Relaxed structures from a DFT study of the reaction Si-O + H2 → Si-H + H-O of one molecule with one Si-O bond in organosilicate glass (SiCOH) with two methyl groups to three Si (modelled as Si27C18O45H54)

They can include metastable forms, forms that only their symmetry keeps from distorting, and reference structures, such as a clean host or a free molecule. Many lattices were held, and may come from another functional. Learned potentials proposed many of the starting structures, and made any amorphous part.

A cell of the film after the reaction (18 C, 56 H, 45 O and 27 Si atoms), relaxed in r2SCAN+rVV10:
146
Lattice="12.1381 -0.1756 0.0355 -0.1779 12.2876 0.3125 0.0369 0.3095 12.2571" pbc="T T T"
H 9.159 2.971 0.302
H 10.262 5.491 0.314
Si 0.14 11.674 0.399
C 9.845 2.157 0.56
H 9.253 1.244 0.694
O 6.937 4.558 0.676
Si 10.201 9.423 0.754
H 7.852 10.209 0.832
H 7.972 8.45 1.008
C 3.824 10.365 0.951
H 11.544 4.566 1.095
O 5.255 7.394 1.122
H 3.382 9.375 1.099
O 10.925 10.859 1.079
C 10.918 5.456 1.19
H 4.884 10.316 1.217
Si 5.241 1.368 1.263
Si 11.945 6.968 1.342
C 8.446 9.402 1.272
O 3.725 0.821 1.408
O 1.362 11.6 1.434
H 10.298 2.397 1.528
O 10.995 8.265 1.573
O 5.237 2.892 1.799
Si 2.911 11.623 1.918
O 6.313 0.483 2.085
Si 6.287 4.102 2.106
H 10.282 5.342 2.074
H 8.382 9.504 2.359
Si 4.968 6.867 2.62
O 0.799 6.955 2.577
O 5.442 5.334 2.75
H 8.216 2.771 2.866
O 3.397 6.97 2.981
C 7.594 3.571 3.281
O 3 11.381 3.525
H 11.478 11.576 3.538
H 8.246 4.408 3.551
Si 1.97 7.447 3.562
O 5.828 7.798 3.629
O 6.228 10.426 3.55
O 8.33 12.029 3.635
O 1.899 9.062 3.684
Si 6.711 11.975 3.665
H 10.758 9.997 3.82
H 1.022 0.91 4.098
H 1.153 2.679 4.158
H 7.138 3.191 4.202
H 2.599 1.67 4.331
C 10.949 10.972 4.279
H 10.893 6 4.521
Si 5.74 9.176 4.462
Si 2.792 10.127 4.516
C 1.536 1.744 4.585
O 6.355 0.35 4.73
H 10.932 7.729 4.893
O 4.207 9.431 4.905
Si 9.403 11.77 4.854
O 1.741 6.853 5.043
H 11.617 10.813 5.136
O 9.885 0.928 5.216
C 11.021 6.727 5.328
H 10.157 3.966 5.59
O 6.682 9.06 5.767
O 2.083 10.59 5.886
O 8.679 10.791 5.934
H 10.199 6.593 6.039
Si 0.518 6.71 6.115
Si 5.83 0.198 6.269
H 8.602 3.554 6.328
Si 1.281 1.738 6.408
C 9.687 3.479 6.449
O 4.07 12.164 6.515
Si 10.258 1.737 6.576
H 3.88 5.434 6.604
H 5.676 2.604 6.694
O 11.854 1.7 6.83
O 0.695 5.228 6.757
Si 7.487 10.079 6.769
O 1.83 0.382 7.126
O 2.09 2.987 7.068
Si 2.71 11.489 7.11
C 6.115 1.746 7.215
H 9.98 4.035 7.346
O 0.673 7.84 7.292
O 6.435 11.224 7.274
H 7.18 1.929 7.38
Si 1.858 4.485 7.634
C 3.461 5.393 7.614
H 9.069 8.554 7.731
O 9.527 0.978 7.818
H 3.339 6.419 7.977
C 8.208 9.096 8.136
H 5.631 1.675 8.195
H 4.187 4.891 8.264
H 3.551 9.534 8.305
H 7.499 8.366 8.533
C 3.107 10.491 8.599
H 10.083 6.91 8.748
Si 0.253 7.959 8.86
H 8.569 9.718 8.96
O 1.245 4.405 9.131
H 11.252 5.625 9.116
H 2.232 10.285 9.218
H 3.84 11.025 9.215
Si 9.785 0.504 9.345
C 10.989 6.67 9.309
O 12.015 9.334 9.251
H 7.787 5.817 9.38
O 10.587 11.487 9.635
O 1.563 7.552 9.741
H 5.494 8.856 9.794
H 7.418 11.684 9.836
O 10.531 1.719 10.135
H 7.569 1.006 10.256
C 8.036 5.663 10.435
H 10.746 6.77 10.372
Si 11.408 10.315 10.373
C 7.995 12.391 10.441
H 2.54 1.961 10.473
H 8.859 4.941 10.478
H 3.667 3.33 10.695
Si 1.405 4.133 10.713
H 6.067 3.801 10.781
H 8.404 6.615 10.835
C 5.787 8.891 10.848
H 6.87 8.737 10.901
C 2.718 2.887 11.029
H 5.578 9.896 11.221
H 5.221 1.971 11.311
O 12.072 3.535 11.302
O 5.323 6.118 11.252
Si 1.861 7.128 11.272
O 0.451 11.15 11.271
Si 6.564 5.066 11.363
O 1.831 5.523 11.447
O 10.411 9.499 11.388
H 8.127 11.959 11.439
Si 11.182 2.198 11.546
O 3.297 7.722 11.679
Si 4.904 7.593 11.803
O 0.099 1.246 12.02
O 5.771 1.542 11.976
H 2.793 2.646 12.092
H 3.775 10.904 12.14
O 0.73 7.773 12.233

A cell of the film after the gas was taken out (18 C, 54 H, 45 O and 27 Si atoms), relaxed in r2SCAN+rVV10:
144
Lattice="12.1381 -0.1756 0.0355 -0.1779 12.2876 0.3125 0.0369 0.3095 12.2571" pbc="T T T"
O 12.015 0.695 0.077
O 1.092 7.294 0.225
H 10.83 5.098 0.365
H 9.247 3.158 0.634
H 3.95 9.626 0.592
C 4.408 10.622 0.555
O 1.897 11.839 0.709
C 9.799 2.236 0.831
H 9.075 1.431 0.991
Si 10.64 9.306 1.03
H 5.413 10.557 0.98
O 4.106 1.057 1.093
O 7.092 4.558 1.117
O 4.643 6.828 1.249
Si 5.505 1.818 1.31
C 11.35 5.161 1.325
O 11.704 10.519 1.303
H 12.025 4.303 1.389
H 8.264 8.882 1.392
H 8.599 10.621 1.382
Si 3.333 11.825 1.439
Si 0.13 6.909 1.484
O 11.212 7.953 1.707
C 8.977 9.649 1.714
O 6.636 0.76 1.813
H 10.348 2.374 1.768
H 10.599 5.071 2.117
O 5.413 3.013 2.41
Si 6.525 4.208 2.626
O 1.057 6.776 2.809
Si 4.948 6.822 2.828
H 8.979 9.653 2.807
O 3.143 11.48 3.015
O 5.77 5.501 3.246
O 5.842 8.125 3.197
O 6.408 10.691 3.245
O 8.64 0.024 3.339
H 8.456 2.861 3.336
O 2.162 9.088 3.4
H 11.476 11.925 3.528
Si 6.859 12.234 3.464
C 7.887 3.703 3.741
O 3.564 6.848 3.657
Si 2.096 7.512 3.789
H 8.578 4.537 3.905
H 0.735 1.369 3.973
Si 5.866 9.442 4.125
Si 2.936 10.321 4.11
H 10.956 10.335 4.064
H 2.333 2.078 4.235
H 0.897 3.108 4.295
H 10.897 5.977 4.391
C 11.065 11.378 4.38
O 6.304 0.559 4.457
C 1.284 2.114 4.551
O 4.373 9.781 4.645
H 7.493 3.396 4.715
H 10.785 7.704 4.751
Si 9.453 12.046 4.933
C 10.901 6.712 5.201
H 11.8 11.389 5.191
O 1.599 7.369 5.311
O 9.752 1.182 5.397
O 6.821 9.225 5.407
O 2.128 10.867 5.39
H 10.028 6.527 5.836
O 8.757 10.948 5.912
O 4.209 0.13 5.982
Si 5.802 0.374 6.004
H 10.134 4.166 6.04
Si 0.321 6.797 6.143
Si 1.17 1.86 6.372
H 5.716 2.762 6.528
O 0.666 5.256 6.543
Si 7.465 10.209 6.553
Si 2.686 11.617 6.739
Si 10.189 1.856 6.815
H 3.801 5.533 6.83
O 1.758 0.427 6.86
C 9.702 3.627 6.887
H 8.62 3.782 6.881
O 11.793 1.742 6.981
C 6.155 1.875 7
O 6.359 11.343 6.95
H 7.226 2.032 7.142
O 2.032 3.044 7.091
O 0.191 7.71 7.475
Si 1.694 4.548 7.6
H 8.719 8.463 7.64
H 10.112 4.069 7.803
C 3.26 5.503 7.782
H 3.724 9.665 7.778
O 9.454 1.015 7.997
H 5.697 1.768 7.99
C 7.949 9.166 7.975
H 3.061 6.534 8.093
C 3.002 10.425 8.095
H 7.092 8.588 8.332
H 2.078 9.921 8.392
H 3.914 5.045 8.533
H 8.36 9.743 8.807
O 0.865 4.449 8.999
H 9.711 6.91 9.047
H 3.403 10.933 8.979
Si 12.034 7.725 9.086
O 11.762 9.318 9.303
Si 9.452 0.401 9.492
H 7.164 4.205 9.611
H 10.829 5.649 9.602
H 6.978 11.829 9.612
C 10.6 6.718 9.657
O 10.098 11.282 9.782
O 1.25 7.496 9.854
H 2.099 1.769 10.072
H 6.296 7.728 10.142
H 7.201 1.055 10.224
H 3.357 3.011 10.206
H 8.124 5.433 10.447
Si 11.219 10.325 10.431
C 7.544 12.395 10.361
O 10.197 1.44 10.488
Si 1.138 3.981 10.532
C 7.687 4.435 10.548
C 2.409 2.66 10.63
H 8.503 3.714 10.656
H 10.345 6.968 10.693
O 0.286 11.406 11.021
O 11.843 3.356 11.19
Si 1.858 6.898 11.221
O 3.436 7.229 11.212
C 6.181 7.943 11.208
O 1.629 5.304 11.349
H 5.957 9.008 11.318
H 7.525 11.831 11.301
O 5.199 5.307 11.637
Si 10.996 2.087 11.741
H 2.601 2.37 11.666
H 7.143 7.749 11.694
O 10.575 9.456 11.655
H 4.526 11.218 11.758
Si 6.494 4.359 11.941
Si 4.854 6.883 11.911
O 6.005 2.809 12.163
Si 0.405 12.009 12.534

A cell of the film with the gas or its products, at a minimum along the reaction's path (18 C, 56 H, 45 O and 27 Si atoms), relaxed in r2SCAN+rVV10:
146
Lattice="12.1381 -0.1756 0.0355 -0.1779 12.2876 0.3125 0.0369 0.3095 12.2571" pbc="T T T"
H 10.804 5.215 0.281
C 4.439 10.629 0.54
H 9.285 3.196 0.647
H 3.985 9.632 0.608
O 1.937 11.874 0.634
C 9.855 2.282 0.828
O 4.148 1.078 1.038
H 9.144 1.467 1.006
Si 10.665 9.391 0.995
H 5.443 10.58 0.97
O 7.109 4.6 1.124
C 11.312 5.258 1.248
O 4.613 6.844 1.249
Si 5.541 1.841 1.279
H 11.961 4.382 1.316
H 8.285 8.974 1.334
O 11.721 10.612 1.256
H 8.63 10.71 1.338
Si 0.134 6.979 1.431
Si 3.361 11.852 1.389
O 11.248 8.046 1.679
C 8.998 9.734 1.67
O 6.664 0.777 1.789
H 10.425 2.426 1.751
H 10.546 5.183 2.029
O 5.431 3.027 2.389
Si 6.526 4.233 2.623
O 1.06 6.805 2.754
Si 4.932 6.838 2.825
H 8.988 9.734 2.763
O 3.142 11.518 2.964
O 5.749 5.514 3.241
O 5.835 8.138 3.19
O 6.427 10.706 3.225
O 8.647 0.048 3.346
H 8.466 2.904 3.344
O 2.173 9.117 3.338
Si 6.869 12.253 3.447
H 11.471 11.861 3.552
O 3.551 6.872 3.659
Si 2.083 7.547 3.748
C 7.879 3.734 3.75
H 8.555 4.575 3.936
H 0.381 1.583 3.975
H 2.087 2.041 4.086
Si 5.862 9.466 4.103
H 10.911 10.306 4.143
Si 2.933 10.355 4.056
H 0.83 3.266 4.306
O 6.294 0.577 4.429
H 10.847 6.046 4.356
C 11.045 11.356 4.422
C 1.09 2.22 4.506
O 4.368 9.823 4.604
H 7.475 3.411 4.714
H 10.728 7.765 4.748
Si 9.442 12.067 4.953
C 10.855 6.767 5.18
H 11.78 11.379 5.232
O 1.554 7.431 5.26
O 2.112 10.892 5.331
O 9.759 1.208 5.405
O 6.804 9.251 5.397
H 9.991 6.563 5.821
O 4.168 0.188 5.923
O 8.713 10.995 5.937
Si 5.765 0.407 5.969
H 10.086 4.209 6.019
H 6.929 6.584 6.105
Si 0.289 6.847 6.101
Si 1.098 1.929 6.326
H 5.711 2.797 6.484
O 0.641 5.303 6.483
H 6.94 5.948 6.494
Si 7.418 10.243 6.554
O 1.697 0.482 6.747
H 3.779 5.58 6.708
Si 2.642 11.675 6.672
Si 10.154 1.907 6.824
H 8.563 3.815 6.836
C 9.646 3.673 6.864
O 6.293 11.366 6.929
O 11.756 1.814 7.029
C 6.129 1.906 6.965
O 2.009 3.091 7.02
H 7.201 2.044 7.119
O 0.178 7.748 7.442
Si 1.687 4.6 7.527
C 3.259 5.55 7.672
H 8.646 8.489 7.659
H 10.033 4.13 7.783
H 3.686 9.765 7.788
O 9.403 1.079 8.004
H 5.659 1.812 7.951
H 3.071 6.581 7.99
C 7.882 9.202 7.985
C 2.942 10.519 8.063
H 7.016 8.634 8.334
H 2.018 10.007 8.344
H 3.929 5.089 8.408
H 8.292 9.778 8.819
O 0.882 4.519 8.94
H 3.304 11.059 8.945
H 9.722 6.979 9.073
Si 12.05 7.774 9.056
O 11.775 9.368 9.266
Si 9.436 0.433 9.487
H 7.232 4.343 9.611
H 10.839 5.704 9.598
H 6.974 11.824 9.623
C 10.624 6.775 9.66
O 10.105 11.328 9.732
O 1.281 7.556 9.807
H 2.108 1.835 10.008
H 3.357 3.085 10.159
H 6.384 7.761 10.204
H 7.184 1.033 10.262
Si 11.232 10.383 10.387
C 7.541 12.385 10.373
O 10.18 1.46 10.496
Si 1.135 4.042 10.473
H 8.202 5.507 10.524
C 2.409 2.724 10.575
C 7.74 4.516 10.566
H 8.538 3.772 10.655
H 10.4 7.028 10.702
O 0.298 11.472 10.965
O 11.829 3.414 11.109
Si 1.873 6.95 11.178
O 3.457 7.255 11.185
O 1.616 5.36 11.304
C 6.211 7.974 11.263
H 7.547 11.803 11.302
H 5.981 9.039 11.364
H 2.597 2.427 11.609
O 5.221 5.336 11.635
O 10.597 9.523 11.622
Si 11.017 2.14 11.704
H 4.561 11.19 11.734
H 7.148 7.778 11.797
Si 6.528 4.404 11.94
Si 4.861 6.909 11.913
O 6.059 2.845 12.144
O 12.117 1.087 12.27
O 1.14 7.666 12.432
Si 0.438 12.078 12.474

A cell of the film with the gas or its products, at a minimum along the reaction's path (18 C, 56 H, 45 O and 27 Si atoms), relaxed in r2SCAN+rVV10:
146
Lattice="12.1381 -0.1756 0.0355 -0.1779 12.2876 0.3125 0.0369 0.3095 12.2571" pbc="T T T"
O 0.033 0.858 0.062
H 10.875 5.09 0.348
C 4.53 10.546 0.521
H 4.08 9.549 0.599
O 2.024 11.771 0.702
H 9.34 3.058 0.765
H 5.545 10.496 0.924
O 4.253 0.995 1.029
C 9.954 2.177 0.967
Si 10.723 9.315 1.047
O 7.215 4.53 1.065
H 9.285 1.345 1.211
Si 5.658 1.755 1.232
O 4.701 6.774 1.192
H -0.053 4.47 1.317
C 11.411 5.153 1.299
O 11.804 10.512 1.331
Si 0.201 6.899 1.437
H 8.335 8.948 1.431
H 8.723 10.676 1.424
Si 3.474 11.763 1.405
O 6.78 0.679 1.731
O 11.289 7.943 1.689
C 9.075 9.691 1.748
H 10.558 2.388 1.855
H 10.672 5.065 2.103
O 5.565 2.948 2.337
Si 6.639 4.174 2.568
O 1.152 6.782 2.745
Si 5.011 6.772 2.77
H 9.089 9.695 2.841
O 3.312 11.423 2.986
O 5.901 8.081 3.131
O 5.836 5.447 3.176
O 6.469 10.636 3.231
H 8.586 2.869 3.299
O 2.244 9.077 3.438
Si 6.832 12.201 3.457
O 8.573 0.021 3.551
O 3.637 6.815 3.619
C 8.013 3.714 3.692
H 8.697 4.562 3.814
Si 2.171 7.488 3.767
H 11.194 11.194 4.041
H 1.868 1.866 4.144
Si 5.946 9.373 4.094
Si 3.06 10.304 4.116
H 0.313 1.031 4.195
O 6.067 0.545 4.277
H 10.963 5.906 4.347
H 0.377 2.798 4.351
C 0.881 1.862 4.62
H 4.03 2.854 4.576
H 10.853 7.649 4.586
H 7.655 3.432 4.687
O 4.472 9.71 4.668
H 10.326 9.879 4.832
C 10.651 10.919 4.952
C 10.943 6.692 5.109
H 5.479 3.591 5.263
O 1.648 7.295 5.278
O 6.941 9.092 5.337
Si 9.193 12.001 5.257
C 4.719 2.823 5.424
O 2.274 10.935 5.367
O 9.754 1.147 5.586
Si 5.463 1.165 5.666
H 10.047 6.546 5.721
H 11.355 10.947 5.791
Si 0.334 6.786 6.098
O 4.354 0.097 6.184
H 10.132 4.12 6.193
H 4.16 3.087 6.324
O 8.145 11.27 6.29
Si 1.045 1.733 6.453
O 0.601 5.241 6.531
H 3.713 5.491 6.717
Si 7.424 9.86 6.703
O 6.651 1.357 6.765
Si 2.781 11.61 6.781
O 1.808 0.378 6.908
H 7.293 0.652 6.926
Si 10.152 1.816 7.021
O 1.913 2.995 7.004
C 9.694 3.592 7.044
H 8.605 3.696 7.005
H 9.518 8.62 7.095
O 11.743 1.582 7.246
O 0.198 7.718 7.421
H 6.232 10.225 7.503
Si 1.635 4.495 7.55
C 8.571 8.759 7.629
C 3.223 5.417 7.693
H 3.666 9.537 7.727
H 8.109 7.776 7.773
H 10.063 4.066 7.96
H 3.048 6.434 8.062
C 3 10.333 8.076
O 9.342 1.015 8.181
H 2.038 9.886 8.34
H 3.914 4.923 8.386
H 8.803 9.183 8.612
O 0.845 4.392 8.968
H 9.802 6.804 9.016
Si -0.039 7.861 9.018
H 3.43 10.763 8.987
O 11.858 9.275 9.33
Si 9.457 0.283 9.621
H 7.367 4.073 9.584
H 10.935 5.617 9.682
C 10.678 6.68 9.658
O 10.202 11.239 9.743
O 1.332 7.418 9.774
H 7.102 11.44 9.805
H 2.112 1.715 10.026
H 3.355 2.973 10.143
H 6.347 7.722 10.075
H 7.147 0.708 10.332
H 8.179 5.448 10.353
Si 11.312 10.3 10.439
Si 1.131 3.918 10.496
C 7.835 4.421 10.512
C 7.598 12.107 10.519
C 2.417 2.611 10.58
O 10.179 1.281 10.672
H 8.713 3.793 10.691
H 10.395 6.995 10.669
O 0.373 11.381 11.037
C 6.211 7.926 11.142
O 11.835 3.28 11.15
Si 1.903 6.828 11.163
O 3.488 7.113 11.164
O 1.621 5.243 11.312
H 5.938 8.979 11.252
H 7.645 11.589 11.483
H 2.628 2.322 11.613
O 5.317 5.254 11.591
H 7.177 7.775 11.639
O 10.638 9.47 11.673
H 4.624 11.112 11.714
Si 11.065 2.012 11.814
Si 6.627 4.324 11.887
Si 4.921 6.819 11.855
O 6.159 2.763 12.095
O 1.172 7.573 12.405
Si 0.522 11.98 12.549

A cell of the film after the reaction (18 C, 56 H, 45 O and 27 Si atoms), relaxed in r2SCAN+rVV10:
146
Lattice="12.1381 -0.1756 0.0355 -0.1779 12.2876 0.3125 0.0369 0.3095 12.2571" pbc="T T T"
O 0.031 0.866 0.071
H 10.875 5.105 0.349
Si 0.482 11.678 0.301
H 4.055 9.575 0.533
C 4.527 10.565 0.502
O 2.02 11.782 0.709
H 9.341 3.071 0.765
H 5.532 10.483 0.924
O 4.249 1.003 1.041
C 9.953 2.188 0.968
O 7.207 4.54 1.066
Si 10.728 9.318 1.062
H 9.282 1.357 1.208
Si 5.655 1.76 1.242
O 4.685 6.765 1.209
H -0.054 4.477 1.311
C 11.413 5.162 1.299
O 11.804 10.52 1.343
Si 0.207 6.904 1.445
H 8.72 10.67 1.427
Si 3.473 11.77 1.405
H 8.343 8.941 1.456
O 6.777 0.682 1.738
O 11.298 7.95 1.707
C 9.078 9.692 1.763
H 10.554 2.397 1.858
H 10.676 5.072 2.104
O 5.567 2.954 2.346
Si 6.641 4.18 2.572
O 1.158 6.774 2.752
Si 5.007 6.771 2.784
H 9.094 9.71 2.855
O 3.319 11.415 2.983
O 5.895 8.083 3.134
O 5.841 5.451 3.188
O 6.459 10.639 3.233
H 8.591 2.873 3.295
O 2.247 9.071 3.437
Si 6.827 12.202 3.463
O 8.569 0.014 3.556
O 3.638 6.809 3.642
C 8.022 3.721 3.688
H 8.708 4.568 3.804
Si 2.172 7.485 3.777
H 1.856 1.816 4.12
Si 5.942 9.375 4.098
Si 3.06 10.3 4.115
H 11.215 11.226 4.072
H 0.234 1.122 4.183
O 6.064 0.547 4.284
H 0.453 2.876 4.328
H 10.957 5.916 4.358
C 0.875 1.902 4.601
H 4.023 2.875 4.617
H 10.844 7.659 4.6
H 7.668 3.443 4.685
O 4.469 9.709 4.676
H 10.341 9.897 4.831
C 10.657 10.937 4.97
C 10.936 6.7 5.121
H 5.501 3.592 5.263
O 1.64 7.302 5.286
O 6.942 9.096 5.338
Si 9.189 12.008 5.265
C 4.735 2.834 5.445
O 2.264 10.935 5.358
O 9.736 1.161 5.587
Si 5.458 1.165 5.673
H 10.041 6.552 5.733
H 11.348 10.957 5.821
Si 0.328 6.794 6.108
O 4.33 0.112 6.174
H 10.086 4.14 6.196
O 8.146 11.272 6.299
Si 1.036 1.761 6.434
H 4.204 3.107 6.359
O 0.595 5.25 6.544
H 3.705 5.514 6.705
Si 7.426 9.859 6.706
O 6.641 1.329 6.782
Si 2.757 11.623 6.769
O 1.776 0.39 6.878
H 7.289 0.624 6.919
Si 10.139 1.834 7.018
O 1.919 3.007 7
H 8.575 3.703 7.03
C 9.665 3.605 7.052
H 9.526 8.629 7.099
O 11.735 1.624 7.227
O 0.195 7.729 7.431
H 6.235 10.222 7.507
Si 1.639 4.504 7.553
C 8.576 8.758 7.628
C 3.224 5.435 7.686
H 8.12 7.77 7.764
H 3.667 9.579 7.754
H 10.044 4.079 7.963
H 3.047 6.449 8.059
C 2.968 10.358 8.076
O 9.35 1.018 8.182
H 2.01 9.886 8.308
H 3.925 4.942 8.37
H 8.8 9.178 8.615
O 0.861 4.396 8.977
H 9.797 6.824 9.047
Si -0.04 7.871 9.028
H 3.352 10.805 8.999
O 11.848 9.283 9.34
Si 9.458 0.3 9.628
H 7.346 4.09 9.583
H 10.939 5.616 9.659
C 10.685 6.68 9.668
O 1.334 7.433 9.783
O 10.189 11.243 9.765
H 7.076 11.509 9.812
H 2.126 1.726 10.05
H 6.35 7.75 10.109
H 3.369 2.984 10.168
H 7.167 0.761 10.371
H 8.171 5.452 10.361
Si 1.143 3.93 10.508
C 7.819 4.427 10.512
Si 11.304 10.305 10.453
C 7.595 12.149 10.534
C 2.429 2.623 10.601
O 10.19 1.302 10.668
H 8.693 3.791 10.684
H 10.424 6.969 10.692
O 0.367 11.387 11.047
O 11.847 3.294 11.162
Si 1.907 6.844 11.171
O 3.493 7.134 11.169
C 6.233 7.913 11.186
O 1.63 5.259 11.32
H 6.003 8.971 11.344
H 7.64 11.611 11.487
H 2.635 2.339 11.636
O 5.3 5.253 11.598
H 7.197 7.705 11.665
O 10.641 9.47 11.689
H 4.649 11.168 11.706
Si 11.07 2.026 11.819
Si 6.615 4.328 11.891
Si 4.917 6.821 11.871
O 6.154 2.765 12.103
O 1.176 7.587 12.414

A cell of the film after the gas was taken out (18 C, 54 H, 45 O and 27 Si atoms), relaxed in r2SCAN+rVV10:
144
Lattice="12.1381 -0.1756 0.0355 -0.1779 12.2876 0.3125 0.0369 0.3095 12.2571" pbc="T T T"
O 1.096 7.355 0.206
H 10.799 5.2 0.316
H 3.962 9.668 0.539
C 4.43 10.659 0.516
H 9.26 3.188 0.641
O 1.923 11.882 0.64
C 9.827 2.273 0.829
H 9.115 1.46 1.005
Si 10.659 9.37 1.017
H 5.427 10.581 0.957
O 4.126 1.095 1.058
O 7.104 4.604 1.093
O 4.632 6.866 1.227
Si 5.523 1.856 1.282
H 11.979 4.367 1.326
C 11.32 5.237 1.277
O 11.725 10.585 1.273
H 8.617 10.688 1.345
H 8.286 8.948 1.386
Si 3.349 11.863 1.39
Si 0.129 6.965 1.461
O 11.233 8.025 1.708
C 8.996 9.723 1.696
O 6.651 0.797 1.792
H 10.392 2.42 1.755
H 10.567 5.147 2.067
O 5.426 3.053 2.381
Si 6.534 4.251 2.6
O 1.057 6.797 2.784
Si 4.945 6.86 2.804
H 8.995 9.747 2.788
O 3.139 11.512 2.961
Si 7.039 -0.016 3.134
O 5.773 5.541 3.218
O 5.837 8.164 3.171
O 6.412 10.728 3.222
O 8.64 0.063 3.338
H 8.468 2.911 3.322
O 2.162 9.116 3.352
H 11.468 11.909 3.534
O 3.564 6.88 3.638
C 7.892 3.751 3.722
Si 2.094 7.545 3.758
H 8.578 4.589 3.89
H 0.523 1.533 3.962
H 2.196 2.078 4.145
Si 5.859 9.482 4.099
H 10.932 10.339 4.114
Si 2.927 10.356 4.06
H 0.87 3.238 4.31
O 6.293 0.594 4.434
H 10.886 6.016 4.375
C 11.05 11.39 4.401
C 1.174 2.205 4.522
O 4.363 9.824 4.607
H 7.494 3.444 4.693
H 10.783 7.746 4.72
Si 9.442 12.081 4.94
C 10.896 6.758 5.179
H 11.786 11.417 5.211
O 1.594 7.417 5.282
O 2.109 10.907 5.33
O 9.752 1.219 5.398
O 6.804 9.265 5.388
H 10.024 6.582 5.818
O 4.178 0.181 5.933
O 8.726 10.997 5.92
Si 5.773 0.413 5.975
H 10.104 4.209 6.039
Si 0.319 6.844 6.117
Si 1.127 1.919 6.343
H 5.706 2.802 6.497
O 0.663 5.303 6.514
Si 7.43 10.249 6.544
Si 2.653 11.666 6.68
O 1.717 0.472 6.786
Si 10.165 1.902 6.819
H 3.79 5.592 6.779
C 9.665 3.67 6.883
H 8.583 3.821 6.865
O 6.314 11.378 6.929
O 11.769 1.805 7.004
C 6.126 1.911 6.976
H 7.197 2.054 7.134
O 2.02 3.085 7.056
O 0.195 7.758 7.449
Si 1.695 4.592 7.566
H 8.694 8.521 7.648
C 3.264 5.543 7.739
H 3.668 9.703 7.717
H 10.064 4.116 7.801
O 9.427 1.058 7.996
H 5.652 1.809 7.959
C 7.901 9.205 7.969
C 2.958 10.473 8.037
H 3.067 6.568 8.07
H 7.048 8.605 8.298
H 2.028 9.982 8.335
H 3.931 5.074 8.471
H 8.28 9.781 8.816
H 3.368 10.973 8.921
O 0.873 4.504 8.969
H 9.722 6.918 8.975
Si 12.028 7.771 9.059
O 11.742 9.362 9.275
Si 9.431 0.437 9.49
H 7.179 4.236 9.59
H 10.835 5.692 9.61
C 10.592 6.759 9.621
H 6.956 11.863 9.617
O 1.243 7.553 9.835
O 10.073 11.316 9.772
C 7.701 0.146 10.048
H 2.121 1.837 10.049
H 6.318 7.732 10.13
H 7.182 1.095 10.219
H 3.362 3.094 10.208
H 8.094 5.509 10.408
Si 11.21 10.368 10.409
O 10.181 1.47 10.487
Si 1.13 4.037 10.505
C 7.692 4.498 10.523
C 2.412 2.729 10.616
H 8.533 3.808 10.643
H 10.301 7.043 10.638
O 0.28 11.457 10.98
O 11.829 3.404 11.144
Si 1.851 6.951 11.2
O 3.433 7.261 11.186
C 6.183 7.968 11.19
O 1.602 5.361 11.331
H 5.955 9.034 11.276
H 7.506 11.876 11.305
O 5.195 5.338 11.624
O 10.59 9.499 11.644
Si 11.001 2.131 11.717
H 2.594 2.436 11.653
H 7.137 7.785 11.697
H 4.57 11.261 11.722
Si 6.503 4.403 11.919
Si 4.848 6.915 11.891
O 6.031 2.847 12.137
O 12.084 1.064 12.291
Si 0.423 12.063 12.488
